Relaxed point defects in Cd2SnSiP4 (I-4)

Each is one defect in a periodic cell, named by the atoms that it adds and removes. Nearby atoms may have rearranged, and its site needn't be the most stable one. Unless it was free, the lattice is the bulk crystal's, which may come from another functional.

Al in place of one Sn atom (AlCd24P48Si12Sn11, charge -1), relaxed in r2SCAN:
96
Lattice="-8.7151 -8.7151 -5.5242 8.7151 -8.7151 -5.5242 5.8101 -5.8101 11.0483" pbc="T T T"
P 1.61 -16.096 -9.558
Cd -0.038 -14.578 -8.225
P -4.222 -12.915 -6.989
P 1.577 -12.921 -7
P 1.511 -18.617 -6.917
Cd -2.859 -14.565 -5.554
Cd 2.865 -14.569 -5.49
Sn -0.001 -11.624 -5.527
Sn 5.808 -11.619 -5.516
Cd -2.914 -8.719 -5.511
Cd 8.712 -8.718 -5.507
P 1.187 -15.915 -4.129
P 4.512 -13.208 -4.054
P 1.29 -10.038 -4.051
P -1.287 -7.375 -4.05
P 4.506 -19.005 -4.048
P -1.294 -13.189 -4.041
P -4.533 -10.037 -4.031
P 7.094 -10.049 -4.033
P 4.535 -7.387 -4.037
Cd 2.848 -17.394 -2.823
Si 0.015 -14.551 -2.794
Si 5.81 -14.521 -2.756
Cd -2.91 -11.618 -2.762
Cd 2.907 -11.623 -2.765
Si 0.003 -8.707 -2.761
Cd -2.908 -5.805 -2.761
Cd 2.918 -5.809 -2.764
Cd 8.745 -11.562 -2.699
Si -5.84 -8.727 -2.727
Si 5.838 -8.696 -2.726
P 4.486 -21.627 -1.472
P -1.332 -15.816 -1.49
P 4.47 -15.829 -1.496
P 1.325 -13.243 -1.493
P 7.136 -13.222 -1.479
P -1.326 -10.001 -1.477
P 4.478 -10.011 -1.483
P -4.479 -7.415 -1.484
P 1.331 -7.415 -1.475
P -1.327 -4.193 -1.477
P 7.203 -7.523 -1.394
Sn 2.901 -20.329 0.001
Cd 0.001 -17.429 -0.015
Cd 5.794 -17.434 0
Sn -2.904 -14.524 -0.013
Sn 2.91 -14.521 -0.015
Sn 8.713 -14.514 -0.004
Cd 0.001 -11.632 -0.01
Cd 5.849 -11.576 0.03
Cd 11.572 -11.58 -0.033
Sn -2.915 -8.715 -0.001
Sn 2.916 -8.712 -0.001
Al 8.714 -8.712 0
Cd 0.002 -5.8 0.013
Sn 2.909 -2.909 0.012
P 7.525 -10.227 1.391
P 4.201 -18.771 1.498
P 1.618 -16.097 1.472
P 7.422 -16.1 1.471
P 10.007 -12.95 1.481
P -1.62 -12.95 1.479
P 4.201 -12.941 1.466
P 1.612 -10.291 1.471
P -1.619 -7.14 1.478
P 4.203 -7.135 1.478
P 1.603 -4.464 1.501
Si 8.701 -11.587 2.73
Cd 5.867 -8.746 2.695
Si 2.906 -17.427 2.766
Si 8.707 -17.429 2.767
Cd 0.003 -14.524 2.761
Cd 5.815 -14.515 2.76
Cd 11.618 -14.52 2.762
Si -2.912 -11.613 2.761
Si 2.909 -11.617 2.758
Cd 0.001 -8.715 2.761
Si 2.909 -5.807 2.761
P 4.235 -16.128 4.046
P 10.044 -16.138 4.045
P 1.582 -12.909 4.048
P 7.4 -12.902 4.037
P -1.576 -10.329 4.047
P 4.249 -10.315 4.021
P 10.05 -10.326 4.036
P 1.578 -7.1 4.047
P 4.22 -4.507 4.054
Cd 8.725 -14.511 5.526
Sn -0.005 -11.627 5.531
Sn 5.815 -11.616 5.508
Cd 2.912 -8.719 5.516
P 1.287 -10.038 6.999
P 7.103 -10.045 7.001
P 4.522 -7.381 7.002
Si 5.814 -8.712 8.288
P 7.144 -7.423 9.574

Al in place of one Sn atom (AlCd24P48Si12Sn11, charge +1), relaxed in r2SCAN:
96
Lattice="-8.7151 -8.7151 -5.5242 8.7151 -8.7151 -5.5242 5.8101 -5.8101 11.0483" pbc="T T T"
P 1.642 -16.082 -9.58
Cd 0.014 -14.545 -8.274
P 1.565 -18.676 -7.04
P -4.2 -12.904 -6.998
P 1.574 -12.916 -6.981
Al 0.004 -17.412 -5.919
Cd 3.177 -14.407 -5.72
Cd 2.885 -20.268 -5.558
Sn -5.785 -11.619 -5.528
Sn 0.007 -11.639 -5.469
Sn 5.803 -11.575 -5.52
Cd -8.691 -8.708 -5.513
P 4.542 -19.005 -4.054
P -4.478 -10.047 -4.067
P 1.306 -9.999 -4.065
P -1.272 -7.361 -4.058
P 4.506 -7.374 -4.064
P -1.288 -13.258 -4.022
P 4.521 -13.155 -4.003
P 7.101 -10.031 -4.046
P 0.734 -16.52 -3.835
Cd 2.961 -17.444 -2.756
Si 5.835 -14.507 -2.755
Cd -2.885 -11.632 -2.759
Cd 2.851 -11.597 -2.759
Cd 8.753 -11.593 -2.798
Si -5.803 -8.741 -2.806
Si 0.009 -8.69 -2.758
Si 5.812 -8.681 -2.793
Cd -2.885 -5.803 -2.769
Cd 2.926 -5.788 -2.755
Si -0.136 -14.666 -2.682
P 4.513 -21.608 -1.453
P 4.488 -15.796 -1.497
P 1.316 -13.342 -1.54
P 7.186 -13.203 -1.473
P -1.297 -10.012 -1.487
P 4.451 -9.938 -1.488
P -4.433 -7.496 -1.501
P 1.331 -7.39 -1.481
P 7.146 -7.441 -1.507
P -1.347 -4.175 -1.459
P -1.441 -15.815 -1.298
Cd 5.57 -11.741 -0.201
Cd 5.82 -17.394 -0.003
Sn 2.909 -14.536 0.01
Cd 0.024 -11.676 -0.047
Sn -2.851 -8.731 0.02
Sn 2.882 -8.674 0.023
Cd 0.002 -5.781 -0.003
Cd 5.833 -5.837 -0.023
Sn 2.996 -20.336 0.089
Cd 0.008 -17.407 0.098
Sn 8.736 -14.478 0.064
P 4.263 -18.724 1.524
P 1.643 -16.073 1.535
P 7.429 -16.081 1.497
P 4.203 -12.952 1.519
P -1.601 -12.918 1.505
P 10.021 -12.842 1.504
P 1.602 -10.296 1.456
P -1.588 -7.118 1.487
P 4.187 -7.103 1.481
P 1.628 -4.47 1.47
P 7.996 -9.576 1.694
Si 2.95 -17.412 2.796
Si 8.724 -17.416 2.774
Cd 0.004 -14.496 2.791
Cd 5.859 -14.499 2.795
Cd 11.59 -14.459 2.808
Si -2.883 -11.588 2.788
Si 2.902 -11.586 2.769
Si 8.868 -11.428 2.84
Cd 0.025 -8.696 2.778
Cd 5.78 -8.646 2.786
Si 2.906 -5.779 2.783
P 7.408 -12.749 3.972
P 4.245 -10.287 4.028
P 4.287 -16.129 4.08
P 10.019 -16.107 4.061
P 1.596 -12.885 4.058
P -1.558 -10.292 4.063
P 1.573 -7.061 4.077
P 4.226 -4.479 4.062
P 10.176 -10.265 4.21
Cd 2.926 -14.51 5.521
Cd 8.678 -14.434 5.46
Sn 0.018 -11.592 5.527
Sn 5.819 -11.568 5.526
Cd 2.913 -8.683 5.536
Sn 5.73 -5.747 5.626
P 1.304 -10.028 7.016
P 7.082 -10.024 7.051
P 4.469 -7.354 7.07
Si 5.794 -8.682 8.321
P 7.156 -7.413 9.586

Ag in place of one Cd atom (AgCd11P24Si6Sn6, charge +3, atomic moments summing to 1.1 μB), relaxed in r2SCAN:
48
Lattice="2.905 -8.7151 -5.5242 2.905 8.7151 -5.5242 8.7151 -2.905 5.5242" pbc="T T T"
Ag 5.792 -0.035 -11.012
Cd 5.868 -2.877 -8.213
P 4.513 0.931 -7.427
P 4.23 -4.5 -7.048
P 7.485 -1.329 -6.963
Sn 5.794 -5.82 -5.564
Cd 8.689 -3.041 -5.517
Sn 5.871 -0.091 -5.486
P 4.491 -7.401 -4.084
P 10.201 -1.535 -4.131
P 7.071 1.6 -4.099
P 4.546 4.291 -4.051
P 7.055 -4.259 -4.038
P 4.481 -1.591 -4.049
P 13.281 -3.549 -3.437
Si 5.817 -8.718 -2.769
Cd 8.65 -5.788 -2.761
Cd 2.976 -5.706 -2.824
Si 5.786 -2.9 -2.772
Cd 8.592 -0.037 -2.84
Si 5.773 2.878 -2.789
Si 11.302 -2.818 -2.714
Cd 2.875 -0.047 -2.746
Cd 8.735 5.809 -2.736
P 10.377 1.477 -1.62
P 7.138 -7.415 -1.495
P 4.485 -4.178 -1.469
P 7.095 -1.592 -1.478
P 4.447 1.599 -1.516
P 7.142 4.159 -1.51
P 10.336 -10.054 -1.422
P 10.202 -4.226 -1.433
P 1.244 -1.557 -1.432
Sn 8.56 2.504 -0.31
Sn 8.72 -8.703 -0.009
Cd 5.808 -5.807 -0.017
Cd 11.62 -5.829 -0.016
Sn 8.623 -2.911 -0.003
Sn 2.907 -2.845 -0.032
Cd 5.761 0.027 -0.004
Cd 11.507 0.172 0.21
P 10.004 -7.134 1.478
P 7.382 -4.489 1.488
P 10.004 -1.395 1.454
P 4.221 -1.321 1.495
P 7.424 1.337 1.533
Si 8.739 -5.77 2.725
Si 8.748 -0.059 2.762

Ag in place of one Cd atom (AgCd11P24Si6Sn6, charge -3), relaxed in r2SCAN:
48
Lattice="2.905 -8.7151 -5.5242 2.905 8.7151 -5.5242 8.7151 -2.905 5.5242" pbc="T T T"
Ag 5.773 0.084 -10.979
Cd 5.878 -2.745 -8.255
Cd 5.865 2.779 -8.26
P 7.54 -1.134 -7.118
P 4.252 -4.423 -7.001
P 4.194 1.316 -6.967
Cd 8.692 -2.843 -5.658
Sn 5.818 -5.726 -5.49
Sn 5.523 -0.44 -5.548
Cd 2.909 2.949 -5.519
Cd 2.969 -2.878 -5.367
Cd 8.661 2.67 -5.439
P 4.59 -7.414 -4.122
P 10.29 -1.564 -4.095
P 6.887 1.406 -4.113
P 4.524 4.296 -4.052
P 7.092 -4.11 -4.037
P 12.918 -4.127 -4.039
P 4.201 -1.645 -3.477
Si 5.982 -8.715 -2.91
Cd 8.736 -5.687 -2.76
Si 11.6 -2.836 -2.754
Cd 8.66 0.03 -2.847
Si 5.814 2.9 -2.835
Si 11.616 2.878 -2.735
Si 5.723 -2.945 -2.638
Cd 2.693 0.155 -2.49
P 10.343 -10.011 -1.471
P 7.23 -7.395 -1.54
P 7.207 -1.667 -1.496
P 10.227 1.605 -1.485
P 4.481 1.713 -1.457
P 7.149 4.216 -1.54
P 4.524 -4.352 -1.371
P 10.349 -4.175 -1.41
P 1.154 -1.612 -1.351
Sn 2.921 -2.893 -0.101
Cd 5.914 0.052 -0.14
Sn 8.746 -8.723 -0.028
Sn 8.723 -2.923 0.042
Sn 8.737 2.999 0.007
P 4.33 -1.313 1.288
P 10.011 -7.193 1.526
P 7.407 -4.554 1.467
P 9.968 -1.258 1.506
P 7.411 1.409 1.464
Cd 5.849 -2.865 2.71
Si 8.677 0.076 2.78

Ag in place of one Cd atom (AgCd23P48Si12Sn12, charge -1), relaxed in r2SCAN:
96
Lattice="-8.7151 -8.7151 -5.5242 8.7151 -8.7151 -5.5242 5.8101 -5.8101 11.0483" pbc="T T T"
Cd 0.015 -17.403 -11.012
P 1.58 -16.069 -9.512
Ag -0.001 -14.527 -8.287
P 1.544 -12.947 -7.063
P 1.579 -18.714 -6.999
P -4.229 -12.909 -7.003
Cd -2.879 -14.548 -5.557
Cd 2.874 -14.508 -5.557
Sn 0.026 -11.645 -5.561
Sn -5.806 -11.617 -5.534
Sn 5.806 -11.616 -5.52
Cd -2.907 -8.725 -5.531
Cd 2.91 -8.719 -5.515
P 1.286 -15.86 -4.054
P -1.286 -13.195 -4.06
P 4.513 -13.205 -4.056
P 1.28 -10.049 -4.052
P 4.518 -19.006 -4.044
P -4.517 -10.052 -4.045
P 7.092 -10.042 -4.044
P -1.295 -7.383 -4.046
P 4.526 -7.387 -4.049
Cd 2.896 -17.428 -2.763
Si 0 -14.525 -2.773
Si 5.805 -14.524 -2.759
Cd -2.895 -11.625 -2.777
Cd 2.902 -11.621 -2.774
Cd 8.717 -11.606 -2.762
Si -5.82 -8.707 -2.781
Si 0.002 -8.715 -2.765
Cd -2.918 -5.808 -2.763
Cd 2.919 -5.811 -2.766
Si 5.818 -8.703 -2.741
P 4.482 -21.622 -1.467
P -1.327 -15.818 -1.482
P 4.487 -15.825 -1.473
P 1.329 -13.234 -1.484
P 7.142 -13.232 -1.483
P -1.327 -10.007 -1.478
P 4.476 -10.015 -1.482
P -4.486 -7.428 -1.479
P 1.329 -7.42 -1.481
P 7.172 -7.389 -1.537
P -1.332 -4.197 -1.478
Sn 2.93 -20.31 0.032
Cd 5.788 -17.462 0.033
Cd 0.007 -17.434 -0.006
Sn 2.902 -14.53 -0.004
Sn 8.711 -14.528 0.003
Cd 0 -11.625 -0.001
Cd 5.812 -11.617 0.001
Cd 11.614 -11.615 -0.002
Sn -2.911 -8.716 -0.003
Sn 2.908 -8.717 -0.004
Sn 8.688 -8.69 -0.034
Cd -0.003 -5.812 0.002
P 4.228 -18.794 1.538
P 1.606 -16.094 1.48
P 7.427 -16.106 1.477
P 4.194 -12.952 1.476
P 10.004 -12.95 1.48
P -1.619 -12.949 1.481
P 1.614 -10.289 1.479
P 7.431 -10.288 1.472
P -1.617 -7.143 1.482
P 4.196 -7.134 1.47
P 1.614 -4.475 1.476
Si 2.914 -17.438 2.743
Cd 5.813 -8.716 2.749
Si 8.706 -17.439 2.783
Cd 0 -14.521 2.771
Cd 5.808 -14.537 2.763
Cd 11.625 -14.515 2.775
Si -2.906 -11.617 2.774
Si 2.904 -11.623 2.765
Si 8.714 -11.616 2.765
Cd -0.005 -8.723 2.773
Si 2.905 -5.808 2.759
P 4.232 -16.146 4.045
P 10.049 -16.133 4.044
P 7.387 -12.917 4.046
P 4.236 -10.324 4.041
P 10.05 -10.337 4.048
P 1.578 -7.1 4.045
P 4.235 -4.515 4.043
P 1.576 -12.906 4.053
P -1.573 -10.332 4.056
Sn 5.81 -11.622 5.521
Cd 2.896 -8.722 5.529
Sn 5.81 -5.811 5.521
Sn -0.024 -11.649 5.555
P 1.279 -10.043 7.001
P 7.099 -10.044 7.003
P 4.516 -7.384 7.002
Si 5.81 -8.711 8.291
P 7.129 -7.414 9.578

Ag in place of one Cd atom (AgCd23P48Si12Sn12, atomic moments summing to 0.6 μB), relaxed in r2SCAN:
96
Lattice="-8.7151 -8.7151 -5.5242 8.7151 -8.7151 -5.5242 5.8101 -5.8101 11.0483" pbc="T T T"
Cd 0.01 -17.406 -11.007
P 1.59 -16.082 -9.472
Ag 0.005 -14.523 -8.283
P 1.566 -12.939 -7.096
P 1.591 -18.737 -6.993
P -4.234 -12.905 -6.991
Sn 0 -17.412 -5.566
Cd -2.876 -14.541 -5.562
Cd 2.879 -14.521 -5.561
Sn 0.018 -11.645 -5.571
Sn 5.81 -11.628 -5.522
Cd -2.899 -8.711 -5.516
P 1.291 -15.856 -4.059
P -1.283 -13.198 -4.067
P 4.506 -13.21 -4.055
P 1.295 -10.058 -4.064
P 4.51 -7.389 -4.052
P 4.526 -19.008 -4.037
P 7.096 -10.052 -4.045
P -4.516 -10.044 -4.047
P -1.284 -7.382 -4.044
Cd 2.903 -17.428 -2.77
Si 0.003 -14.526 -2.772
Si 5.803 -14.537 -2.756
Cd -2.892 -11.627 -2.776
Cd 2.909 -11.622 -2.765
Cd 8.717 -11.623 -2.759
Si 0.005 -8.726 -2.771
Si 5.799 -8.722 -2.769
Cd -2.902 -5.811 -2.758
Cd 2.909 -5.807 -2.758
Si -5.798 -8.726 -2.746
P 7.164 -7.401 -1.572
P 4.486 -21.622 -1.455
P -1.326 -15.815 -1.481
P 4.479 -15.834 -1.461
P 1.331 -13.233 -1.485
P 7.131 -13.232 -1.478
P -1.323 -10.014 -1.482
P 4.488 -10.013 -1.467
P -4.469 -7.429 -1.47
P 1.334 -7.434 -1.486
P -1.322 -4.197 -1.474
Sn 2.928 -20.322 0.044
Cd 5.799 -17.459 0.042
Sn -2.899 -14.522 0.002
Sn 2.901 -14.525 0.002
Sn 8.722 -14.52 -0.009
Cd 0.002 -11.626 0.002
Cd 5.812 -11.624 0.02
Sn -2.896 -8.724 0.005
Sn 2.903 -8.722 0.002
Cd 0.002 -5.822 -0.002
Sn 2.903 -2.905 0.008
P 1.61 -16.102 1.476
P 7.432 -16.092 1.471
P 4.184 -12.95 1.489
P 10.012 -12.953 1.487
P -1.612 -12.949 1.488
P 1.607 -10.291 1.486
P 7.441 -10.277 1.467
P -1.61 -7.146 1.487
P 4.21 -7.142 1.462
P 1.614 -4.487 1.478
P 4.221 -18.781 1.579
Si 8.73 -17.422 2.749
Si 2.9 -17.415 2.779
Cd 0.005 -14.522 2.769
Cd 5.816 -14.519 2.761
Cd 11.628 -14.517 2.781
Si -2.9 -11.619 2.78
Si 2.897 -11.617 2.777
Si 8.731 -11.606 2.765
Cd 0.002 -8.72 2.781
Cd 5.819 -8.717 2.755
Si 2.92 -5.809 2.755
P 7.389 -12.895 4.041
P 4.241 -10.323 4.043
P 1.591 -7.1 4.043
P 4.245 -4.515 4.04
P 4.238 -16.127 4.051
P 10.045 -16.141 4.054
P 1.568 -12.91 4.069
P -1.574 -10.329 4.068
P 10.065 -10.323 4.059
Cd 8.709 -14.52 5.512
Sn 5.814 -11.611 5.529
Cd 2.918 -8.712 5.522
Cd 8.715 -8.717 5.521
Cd 2.916 -2.915 5.537
Sn -0.019 -11.632 5.57
P 1.306 -10.04 6.996
P 7.103 -10.034 7.013
P 4.52 -7.377 7.01
Si 5.812 -8.701 8.3
P 7.14 -7.406 9.589

Pd in place of one Sn atom (Cd12P24PdSi6Sn5, charge -2, atomic moments summing to 1.3 μB), relaxed in r2SCAN:
48
Lattice="2.905 -8.7151 -5.5242 2.905 8.7151 -5.5242 8.7151 -2.905 5.5242" pbc="T T T"
Cd 5.809 0 -11.041
Cd 5.845 -2.899 -8.319
Si 8.658 -0.067 -8.29
Cd 5.751 2.837 -8.253
P 4.237 -4.498 -7.004
P 7.234 -1.209 -7.028
P 4.327 1.129 -6.975
Cd 8.613 -2.786 -5.588
Cd 2.989 2.778 -5.569
Sn 5.817 -5.79 -5.522
Cd 3.01 -2.819 -5.455
Pd 5.865 0.048 -5.536
Cd 8.609 2.798 -5.47
Sn 5.806 5.769 -5.535
P 4.528 -7.378 -4.058
P 12.893 -4.235 -4.057
P 10.294 -1.553 -4.061
P 4.673 -1.451 -4.101
P 4.531 4.186 -4.052
P 7.104 -4.204 -4.04
P 6.989 1.472 -4.022
Cd 8.702 -5.795 -2.751
Si 5.772 -2.874 -2.776
Si 11.627 -2.864 -2.775
Cd 2.992 -0.039 -2.776
Cd 8.683 0.041 -2.764
Si 5.869 2.887 -2.756
Si 11.621 2.882 -2.758
Cd 8.716 5.796 -2.769
P 10.283 -9.998 -1.483
P 7.104 -7.433 -1.505
P 4.472 -4.227 -1.496
P 10.31 -4.201 -1.48
P 1.336 -1.615 -1.486
P 7.153 -1.636 -1.459
P 4.493 1.638 -1.46
P 10.322 1.583 -1.442
P 7.118 4.243 -1.439
Sn 8.689 -8.695 -0.009
Sn 8.722 -2.931 0.012
Cd 5.817 -0.007 -0.005
Sn 8.713 2.915 -0.016
P 10.026 -7.125 1.467
P 7.405 -4.529 1.469
P 4.193 -1.35 1.461
P 10.021 -1.351 1.502
P 7.429 1.332 1.482
Si 8.729 0.001 2.763

Pd in place of one Sn atom (Cd12P24PdSi6Sn5), relaxed in r2SCAN:
48
Lattice="2.905 -8.7151 -5.5242 2.905 8.7151 -5.5242 8.7151 -2.905 5.5242" pbc="T T T"
Cd 5.802 -2.964 -8.362
Si 8.626 -0.023 -8.302
Cd 5.779 2.872 -8.284
P 7.178 -1.244 -7.059
P 4.23 -4.5 -6.995
P 4.381 1.096 -6.989
Cd 8.628 -2.78 -5.564
Cd 2.986 2.761 -5.557
Sn 5.809 -5.764 -5.505
Cd 3.033 -2.797 -5.468
Pd 5.907 0.061 -5.541
Cd 8.596 2.802 -5.51
Sn 5.79 5.788 -5.534
P 4.5 -7.364 -4.078
P 12.919 -4.27 -4.103
P 10.351 -1.556 -4.051
P 4.696 -1.374 -4.085
P 4.534 4.163 -4.069
P 7.121 -4.183 -4.029
P 6.953 1.459 -3.991
Si 11.661 -2.937 -2.804
Si 5.835 -2.834 -2.753
Si 11.619 2.874 -2.766
Cd 8.7 -5.8 -2.747
Cd 2.956 0.003 -2.736
Cd 8.71 -0.007 -2.749
Si 5.818 2.893 -2.701
P 10.279 -10.002 -1.502
P 7.085 -7.435 -1.502
P 4.468 -4.167 -1.522
P 10.321 -4.206 -1.479
P 1.329 -1.616 -1.499
P 10.319 1.558 -1.46
P 7.125 4.246 -1.451
P 7.167 -1.606 -1.415
P 4.479 1.626 -1.414
Sn 8.714 -8.689 -0.028
Sn 8.732 -2.942 0.025
Sn 8.696 2.886 -0.02
Cd 5.794 -0.016 0.052
P 10.049 -7.116 1.46
P 7.39 -4.548 1.455
P 4.147 -1.359 1.5
P 10.02 -1.35 1.502
P 7.419 1.332 1.495
Cd 5.818 -2.917 2.745
Si 8.724 0.004 2.764
Cd 8.708 -2.897 5.499

Pd in place of one Sn atom (Cd12P24PdSi6Sn5, charge +2), relaxed in r2SCAN:
48
Lattice="2.905 -8.7151 -5.5242 2.905 8.7151 -5.5242 8.7151 -2.905 5.5242" pbc="T T T"
Cd 5.791 -2.919 -8.278
Si 8.679 0.02 -8.27
Cd 5.816 2.896 -8.271
P 4.235 -4.504 -6.978
P 7.281 -1.205 -6.927
P 4.363 1.169 -6.927
Sn 5.801 -5.805 -5.511
Cd 2.923 -2.868 -5.494
Cd 8.714 -2.889 -5.527
Pd 5.814 -0.022 -5.533
Cd 2.927 2.875 -5.545
Cd 8.68 2.86 -5.531
P 12.954 -4.25 -4.084
P 4.658 -1.462 -4.129
P 6.949 1.466 -4.145
P 4.505 4.23 -4.057
P 4.49 -7.382 -4.044
P 7.12 -4.22 -4.045
P 10.367 -1.576 -4.034
Cd 8.718 -5.806 -2.751
Si 11.674 -2.951 -2.76
Cd 2.913 0.009 -2.777
Cd 8.694 -0.023 -2.792
Si 5.762 2.883 -2.754
Si 5.857 -2.878 -2.749
P 10.295 -10.018 -1.503
P 7.131 -7.426 -1.47
P 4.467 -4.167 -1.5
P 10.308 -4.195 -1.472
P 1.333 -1.615 -1.517
P 4.466 1.586 -1.457
P 10.274 1.585 -1.518
P 7.135 4.181 -1.51
P 7.148 -1.584 -1.449
Sn 8.74 -8.725 -0.014
Sn 2.893 -2.889 -0.005
Sn 8.723 -2.907 0.008
Cd 5.787 -0.011 0.047
Sn 8.702 2.889 0.009
P 10.034 -7.152 1.489
P 7.403 -4.505 1.452
P 4.157 -1.343 1.523
P 10.02 -1.325 1.474
P 7.413 1.328 1.494
Si 8.709 -5.829 2.738
Cd 5.815 -2.912 2.755
Si 8.718 0.01 2.767
Cd 8.731 -2.897 5.491

Pd in place of one Sn atom (Cd12P24PdSi6Sn5, charge -4), relaxed in r2SCAN:
48
Lattice="2.905 -8.7151 -5.5242 2.905 8.7151 -5.5242 8.7151 -2.905 5.5242" pbc="T T T"
Cd 5.814 -0.01 -11.002
Cd 5.895 -2.826 -8.277
Si 8.704 -0.117 -8.284
Cd 5.725 2.792 -8.212
P 4.241 -4.483 -7.014
P 7.284 -1.149 -6.994
P 4.307 1.14 -6.917
Cd 8.603 -2.789 -5.628
Cd 2.984 2.807 -5.597
Sn 5.812 -5.811 -5.534
Pd 5.821 -0.017 -5.541
Sn 11.569 0.019 -5.516
Sn 5.831 5.751 -5.531
Cd 2.987 -2.834 -5.422
Cd 8.621 2.783 -5.409
P 7.092 -4.22 -4.059
P 10.246 -1.551 -4.069
P 4.667 -1.496 -4.117
P 6.956 1.446 -4.096
P 4.557 -7.399 -4.034
P 12.868 -4.191 -4.002
P 4.53 4.203 -4.041
Cd 8.7 -5.786 -2.752
Si 5.702 -2.92 -2.804
Cd 3.018 -0.075 -2.818
Cd 8.644 0.089 -2.806
Si 5.918 2.878 -2.81
Cd 8.72 5.795 -2.757
Si 11.606 -2.783 -2.724
Si 11.621 2.896 -2.747
P 10.293 -9.991 -1.46
P 7.119 -7.432 -1.507
P 4.477 -4.293 -1.466
P 10.304 -4.195 -1.475
P 7.136 -1.669 -1.516
P 1.345 -1.614 -1.467
P 4.498 1.65 -1.505
P 10.305 1.617 -1.444
P 7.124 4.229 -1.434
Cd 5.845 0.001 -0.076
Sn 8.714 -2.912 -0.004
Sn 8.731 2.95 0.003
P 4.261 -1.348 1.416
P 10 -7.134 1.483
P 7.421 -4.508 1.481
P 10.022 -1.337 1.501
P 7.431 1.334 1.47
Si 8.732 0.007 2.764

Pd in place of one Sn atom (Cd12P24PdSi6Sn5, charge -3, atomic moments summing to 0.6 μB), loosely relaxed in r2SCAN:
48
Lattice="2.905 -8.7151 -5.5242 2.905 8.7151 -5.5242 8.7151 -2.905 5.5242" pbc="T T T"
Cd 5.802 0.005 -11.009
Cd 5.89 -2.832 -8.294
Si 8.722 -0.07 -8.321
Cd 5.747 2.775 -8.222
P 4.234 -4.467 -7.024
P 7.268 -1.095 -7.041
P 4.318 1.085 -6.949
Sn 5.817 -5.775 -5.553
Cd 8.584 -2.758 -5.647
Cd 3.01 2.771 -5.577
Pd 5.821 -0.032 -5.519
Sn 11.582 0.02 -5.529
Cd 8.635 2.806 -5.452
Sn 5.823 5.752 -5.535
Cd 2.959 -2.844 -5.436
P 4.565 -7.378 -4.071
P 7.077 -4.173 -4.071
P 10.269 -1.563 -4.081
P 4.575 -1.463 -4.086
P 7.016 1.45 -4.091
P 12.87 -4.219 -4.036
P 4.54 4.189 -4.039
Cd 8.681 -5.761 -2.777
Si 5.705 -2.87 -2.803
Si 11.597 -2.845 -2.756
Cd 2.937 -0.055 -2.765
Cd 8.678 0.052 -2.791
Si 5.902 2.848 -2.804
Cd 8.724 5.787 -2.756
Si 11.618 2.873 -2.744
P 10.292 -9.988 -1.474
P 7.132 -7.418 -1.519
P 4.475 -4.262 -1.493
P 10.282 -4.205 -1.48
P 7.136 -1.649 -1.5
P 4.483 1.64 -1.497
P 7.105 4.228 -1.45
P 1.314 -1.63 -1.448
P 10.315 1.577 -1.434
Cd 5.83 0.004 -0.056
Sn 8.704 -2.919 0.001
Sn 8.716 2.927 -0.016
P 4.249 -1.359 1.426
P 10.008 -7.159 1.496
P 7.42 -4.522 1.482
P 10.003 -1.334 1.494
P 7.413 1.345 1.469
Si 8.72 0.021 2.756

Pd in place of one Sn atom (Cd12P24PdSi6Sn5, charge -1, atomic moments summing to 0.6 μB), loosely relaxed in r2SCAN:
48
Lattice="2.905 -8.7151 -5.5242 2.905 8.7151 -5.5242 8.7151 -2.905 5.5242" pbc="T T T"
Cd 5.825 -2.924 -8.332
Si 8.649 -0.012 -8.303
Cd 5.781 2.862 -8.282
P 7.176 -1.164 -7.052
P 4.231 -4.496 -7.005
P 4.386 1.092 -7.02
Cd 8.59 -2.756 -5.577
Cd 3.026 2.753 -5.556
Sn 5.828 -5.768 -5.534
Cd 2.999 -2.83 -5.455
Pd 5.857 0.062 -5.543
Cd 8.629 2.819 -5.477
Sn 5.802 5.775 -5.527
P 4.525 -7.355 -4.086
P 12.908 -4.263 -4.089
P 4.642 -1.441 -4.094
P 7.098 -4.179 -4.037
P 10.323 -1.56 -4.049
P 7.016 1.48 -4.028
P 4.541 4.175 -4.043
Cd 8.694 -5.788 -2.758
Si 5.773 -2.853 -2.761
Si 11.639 -2.927 -2.796
Cd 2.964 -0.029 -2.753
Cd 8.694 0.014 -2.751
Si 11.621 2.872 -2.753
Cd 8.72 5.793 -2.763
Si 5.866 2.875 -2.735
P 10.286 -9.998 -1.492
P 7.106 -7.424 -1.5
P 4.474 -4.211 -1.491
P 10.307 -4.211 -1.479
P 1.33 -1.624 -1.479
P 7.15 -1.627 -1.443
P 4.494 1.626 -1.449
P 10.329 1.554 -1.442
P 7.111 4.252 -1.432
Sn 8.701 -8.697 -0.016
Sn 8.724 -2.935 0.017
Cd 5.801 -0.018 0.025
Sn 8.702 2.889 -0.019
P 10.027 -7.131 1.469
P 7.407 -4.53 1.477
P 4.166 -1.354 1.496
P 10.027 -1.35 1.494
P 7.417 1.33 1.491
Si 8.73 0.002 2.757
Cd 8.713 -2.899 5.517
